Relaxed structures: Sr3AsSb

In Sr3AsSb, one As atom in 6 was replaced by S or Te. All runs used one cell of 30 atoms, in which the atoms and the lattice relaxed.

S substituting for As in Sr3AsSb (Pmmn), 1 in 6, spin-polarized, relaxed in r2SCAN (VASP):
30
Lattice="-4.7492 -7.6084 0 0 0 -9.8109 9.4907 -7.6035 0" pbc="T T T"
Sr -0.087 -7.709 -9.124
Sr 4.828 -7.503 -9.124
Sr 0 0 -9.136
Sb 4.752 -11.52 -8.283
Sb 4.745 -3.802 -8.331
Sb -0.011 -3.692 -8.283
Sr 2.367 -13.239 -6.475
Sr 2.391 -9.626 -6.504
Sr 7.084 -9.595 -6.502
Sr -2.343 -5.617 -6.502
Sr 2.351 -5.585 -6.504
Sr 2.374 -1.973 -6.475
As 0.018 -7.613 -5.941
As 4.723 -7.599 -5.941
S 0 0 -5.852
As 2.383 -11.427 -3.86
As -2.375 -3.804 -3.875
As 2.359 -3.785 -3.86
Sr 4.756 -13.426 -3.345
Sr 0.014 -9.397 -3.33
Sr 4.735 -9.381 -3.332
Sr 0.007 -5.831 -3.332
Sr 4.727 -5.815 -3.33
Sr -0.014 -1.786 -3.345
Sb -2.398 -7.6 -1.572
Sb 7.14 -7.611 -1.572
Sb 2.371 -7.606 -1.414
Sr 2.393 -11.408 -0.674
Sr -2.375 -3.804 -0.671
Sr 2.349 -3.804 -0.674

S substituting for As in Sr3AsSb (Pmmn), 1 in 6, spin-polarized, relaxed in PBEsol (VASP):
30
Lattice="-4.7127 -7.5119 0 0 0 -9.6597 9.4178 -7.5072 0" pbc="T T T"
Sr -0.045 -7.607 -8.994
Sr 4.75 -7.412 -8.994
Sr 0 0 -8.984
Sb 4.709 -3.754 -8.181
Sb 4.716 -11.369 -8.138
Sb -0.011 -3.65 -8.138
Sr 2.349 -13.06 -6.378
Sr 2.373 -9.497 -6.407
Sr 7.031 -9.478 -6.402
Sr -2.326 -5.541 -6.402
Sr 2.332 -5.522 -6.407
Sr 2.356 -1.959 -6.378
As 0.001 -7.516 -5.861
As 4.705 -7.503 -5.861
S 0 0 -5.806
As 2.367 -11.285 -3.799
As -2.356 -3.756 -3.811
As 2.338 -3.734 -3.799
Sr 4.719 -13.254 -3.291
Sr 0.012 -9.284 -3.273
Sr 4.702 -9.27 -3.272
Sr 0.003 -5.75 -3.272
Sr 4.693 -5.735 -3.273
Sr -0.014 -1.766 -3.291
Sb -2.378 -7.507 -1.524
Sb 7.083 -7.513 -1.524
Sb 2.353 -7.51 -1.442
Sr 2.373 -11.271 -0.666
Sr -2.356 -3.756 -0.661
Sr 2.332 -3.748 -0.666

Te substituting for As in Sr3AsSb (Pmmn), 1 in 6, spin-polarized, relaxed in r2SCAN (VASP):
30
Lattice="-4.7809 -7.6858 0 0 0 -9.8595 9.5668 -7.6888 0" pbc="T T T"
Sr 0 0 -9.267
Sr -0.038 -7.79 -9.19
Sr 4.824 -7.585 -9.19
Sb 4.783 -3.844 -8.404
Sb 4.775 -11.656 -8.347
Sb 0.011 -3.719 -8.347
Sr 2.27 -13.279 -6.531
Sr 7.013 -9.768 -6.55
Sr 2.423 -9.712 -6.52
Sr 2.363 -5.663 -6.52
Sr -2.227 -5.607 -6.55
Sr 2.516 -2.096 -6.531
As 0.034 -7.699 -5.986
As 4.752 -7.675 -5.986
Te 0 0 -5.917
As 2.381 -11.519 -3.883
As 2.405 -3.856 -3.883
As -2.39 -3.843 -3.895
Sr -0.001 -9.497 -3.344
Sr 4.791 -9.489 -3.336
Sr -0.005 -5.886 -3.336
Sr 4.787 -5.877 -3.344
Sr 4.784 -13.486 -3.222
Sr 0.002 -1.888 -3.222
Sb -2.384 -7.677 -1.549
Sb 2.393 -7.687 -1.454
Sb 7.17 -7.697 -1.549
Sr 2.415 -11.453 -0.69
Sr 2.37 -3.921 -0.69
Sr -2.39 -3.843 -0.66

Te substituting for As in Sr3AsSb (Pmmn), 1 in 6, spin-polarized, relaxed in PBEsol (VASP):
30
Lattice="-4.7357 -7.5839 0 0 0 -9.7201 9.4801 -7.5892 0" pbc="T T T"
Sr -0.025 -7.691 -9.064
Sr 4.769 -7.482 -9.064
Sr 0 0 -9.139
Sb 4.74 -3.795 -8.26
Sb 4.732 -11.519 -8.22
Sb 0.012 -3.655 -8.22
Sr 6.951 -9.639 -6.461
Sr -2.206 -5.534 -6.461
Sr 2.255 -13.109 -6.435
Sr 2.404 -9.584 -6.438
Sr 2.341 -5.589 -6.438
Sr 2.49 -2.064 -6.435
As 0.032 -7.599 -5.908
As 4.713 -7.574 -5.908
Te 0 0 -5.846
As 2.37 -11.37 -3.822
As -2.368 -3.792 -3.829
As 2.375 -3.803 -3.822
Sr 0.003 -9.379 -3.292
Sr 4.746 -9.363 -3.287
Sr -0.001 -5.811 -3.287
Sr 4.741 -5.794 -3.292
Sr 4.743 -13.311 -3.172
Sr 0.002 -1.862 -3.172
Sb -2.358 -7.576 -1.534
Sb 2.372 -7.587 -1.46
Sb 7.102 -7.597 -1.534
Sr 2.385 -11.313 -0.677
Sr 2.359 -3.86 -0.677
Sr -2.368 -3.792 -0.65
